Relaxed structures: Im-3m Fe(100) on Fm-3m CrN(100)

2 cells of Fe(100) on 1 of CrN(100), with [001] along [011]; the film is strained by +4.6% and +1.0% in the plane and −3.0% along its normal. The learned potential PET-MAD placed the film on the substrate, for up to three pairs of terminations. DFT then relaxed up to 6 Å on each side of the interface, with the rest of the substrate held and the rest of the film rigid, and the same atoms of each slab alone.

The interface (Cr22Fe18N22), relaxed in r2SCAN+rVV10:
62
Lattice="2.9853 0 0 0 5.7655 0 0 0 48" pbc="T T F"
N 1.493 0.397 7.133
Cr 0 1.839 7.133
N 1.493 3.28 7.133
Cr 0 4.721 7.133
Cr 1.493 0.502 9.206
N 0 1.943 9.206
Cr 1.493 3.385 9.206
N 0 4.826 9.206
N 1.493 0.606 11.278
Cr 0 2.048 11.278
N 1.493 3.489 11.278
Cr 0 4.93 11.278
Cr 1.493 0.711 13.35
N 0 2.152 13.35
Cr 1.493 3.593 13.35
N 0 5.035 13.35
N 1.493 0.815 15.423
Cr 0 2.256 15.423
N 1.493 3.698 15.423
Cr 0 5.139 15.423
Cr 1.493 0.919 17.495
N 0 2.361 17.495
Cr 1.493 3.802 17.495
N 0 5.244 17.495
N 1.493 1.024 19.568
Cr 0 2.465 19.568
N 1.493 3.906 19.568
Cr 0 5.348 19.568
Cr 1.493 1.128 21.64
N 0 2.57 21.64
Cr 1.493 4.011 21.64
N 0 5.452 21.64
N 1.492 1.229 23.719
Cr 2.985 2.672 23.708
N 1.492 4.111 23.708
Cr 2.985 5.557 23.708
Cr 1.492 1.337 25.793
N 2.985 2.777 25.806
Cr 1.492 4.213 25.773
N 2.985 5.659 25.8
N 1.492 1.452 27.842
N 1.492 4.318 27.845
Cr 2.984 5.761 27.841
Cr 2.984 2.887 27.889
Fe 1.492 1.469 29.775
Fe 1.492 4.293 29.788
Fe 2.985 0.001 31.058
Fe 2.984 2.881 31.093
Fe 1.492 1.443 32.485
Fe 1.492 4.32 32.486
Fe 2.985 0 33.868
Fe 2.985 2.881 33.881
Fe 1.492 1.44 35.253
Fe 1.492 4.323 35.253
Fe 2.985 2.882 36.637
Fe 2.985 5.765 36.637
Fe 1.492 1.44 38.021
Fe 1.492 4.323 38.021
Fe 2.985 2.882 39.405
Fe 2.985 5.765 39.405
Fe 1.492 1.44 40.789
Fe 1.492 4.323 40.789

The strained slab of Im-3m Fe(100) alone (Fe18), relaxed in r2SCAN+rVV10:
18
Lattice="2.9853 0 0 0 5.7655 0 0 0 25.6" pbc="T T F"
Fe 1.494 1.439 7.355
Fe 1.494 4.322 7.355
Fe 0.001 2.88 8.631
Fe 0.001 5.763 8.631
Fe 1.494 1.439 10.04
Fe 1.494 4.322 10.04
Fe 0.001 2.88 11.424
Fe 0.001 5.763 11.424
Fe 1.494 1.439 12.8
Fe 1.494 4.322 12.8
Fe 0.001 2.88 14.184
Fe 0.001 5.763 14.184
Fe 1.494 1.439 15.568
Fe 1.494 4.322 15.568
Fe 0.001 2.88 16.952
Fe 0.001 5.763 16.952
Fe 1.494 1.439 18.336
Fe 1.494 4.322 18.336
